Relaxed structures from a DFT study of the reaction CH3* → CH3(g) (desorption of a radical) at a surface Si atom on otherwise H-covered 4H-SiC(11-20)

They can include metastable forms and reference structures, such as a clean host or a free molecule. Learned potentials proposed many of the starting structures, and made any amorphous part.

A slab (C41H34Si40), relaxed in r2SCAN+rVV10 with the first 32 atoms held:
115
Lattice="10.6518 0 0 0 10.0684 0 0 0 22.5" pbc="T T F"
H 0.185 2.021 6
H 5.511 2.021 6
H 3.736 4.538 6
H 9.062 4.538 6
H 1.59 7.055 6
H 6.916 7.055 6
H 3.365 9.572 6
H 8.691 9.572 6
H 3.172 2.25 6.335
H 8.498 2.25 6.335
H 1.397 4.767 6.335
H 6.723 4.767 6.335
H 3.929 7.284 6.335
H 9.255 7.284 6.335
H 0.379 9.801 6.335
H 5.704 9.801 6.335
Si 2.663 0 7.217
Si 7.989 0 7.217
C 2.663 1.89 7.217
C 7.989 1.89 7.217
Si 0.888 2.517 7.217
Si 6.213 2.517 7.217
C 0.888 4.407 7.217
C 6.213 4.407 7.217
Si 4.438 5.034 7.217
Si 9.764 5.034 7.217
C 4.438 6.924 7.217
C 9.764 6.924 7.217
Si 0.888 7.551 7.217
Si 6.213 7.551 7.217
C 0.888 9.441 7.217
C 6.213 9.441 7.217
Si 5.316 0.004 8.738
Si 10.643 0.004 8.738
C 5.324 1.895 8.742
C 10.651 1.895 8.743
Si 3.555 2.522 8.74
Si 8.88 2.521 8.738
C 8.88 4.402 8.744
Si 1.785 5.038 8.74
Si 7.109 5.038 8.738
C 1.777 6.928 8.742
C 7.103 6.929 8.742
Si 3.546 7.554 8.738
Si 8.872 7.555 8.738
C 3.546 9.436 8.744
C 8.872 9.436 8.744
C 3.556 4.403 8.753
Si 2.658 0.005 10.277
Si 7.982 0.003 10.277
C 2.665 1.898 10.276
C 7.987 1.895 10.272
Si 0.891 2.52 10.277
Si 6.214 2.52 10.276
C 0.895 4.406 10.276
C 6.215 4.406 10.273
Si 4.441 5.036 10.295
Si 9.772 5.037 10.277
C 4.437 6.928 10.273
C 9.765 6.93 10.273
Si 0.886 7.553 10.277
Si 6.21 7.554 10.276
C 0.884 9.44 10.272
C 6.208 9.44 10.273
Si 5.318 0.005 11.809
Si 10.643 0.001 11.806
C 5.322 1.893 11.814
C 10.646 1.89 11.81
Si 3.554 2.525 11.816
Si 8.88 2.524 11.805
C 8.877 4.404 11.809
Si 1.783 5.037 11.817
Si 7.109 5.038 11.805
C 1.779 6.925 11.815
C 7.107 6.927 11.809
Si 3.548 7.559 11.805
Si 8.872 7.558 11.806
C 3.548 9.439 11.811
C 8.874 9.439 11.813
C 3.554 4.407 11.855
Si 2.651 0.007 13.332
Si 7.985 0.019 13.337
C 2.635 1.876 13.312
C 7.974 1.89 13.315
Si 0.885 2.52 13.332
Si 6.224 2.53 13.329
C 0.848 4.381 13.309
C 6.2 4.391 13.306
Si 9.759 5.047 13.333
C 4.464 6.937 13.304
C 9.778 6.919 13.315
Si 0.878 7.557 13.331
Si 6.212 7.565 13.326
C 0.907 9.417 13.31
C 6.242 9.427 13.31
Si 4.457 5.065 13.391
H 3.144 2.229 14.213
H 8.482 2.263 14.212
H 1.348 4.728 14.22
H 6.73 4.729 14.207
H 3.961 7.318 14.201
H 9.271 7.292 14.213
H 0.395 9.767 14.216
H 5.726 9.769 14.217
H 0.199 2.051 14.573
H 5.538 2.053 14.568
H 9.071 4.586 14.575
H 1.564 7.092 14.575
H 6.895 7.093 14.57
H 3.338 9.617 14.575
H 8.671 9.623 14.578
C 3.836 4.699 15.128
H 3.768 3.649 15.406
H 2.892 5.193 15.365
H 4.597 5.151 15.775
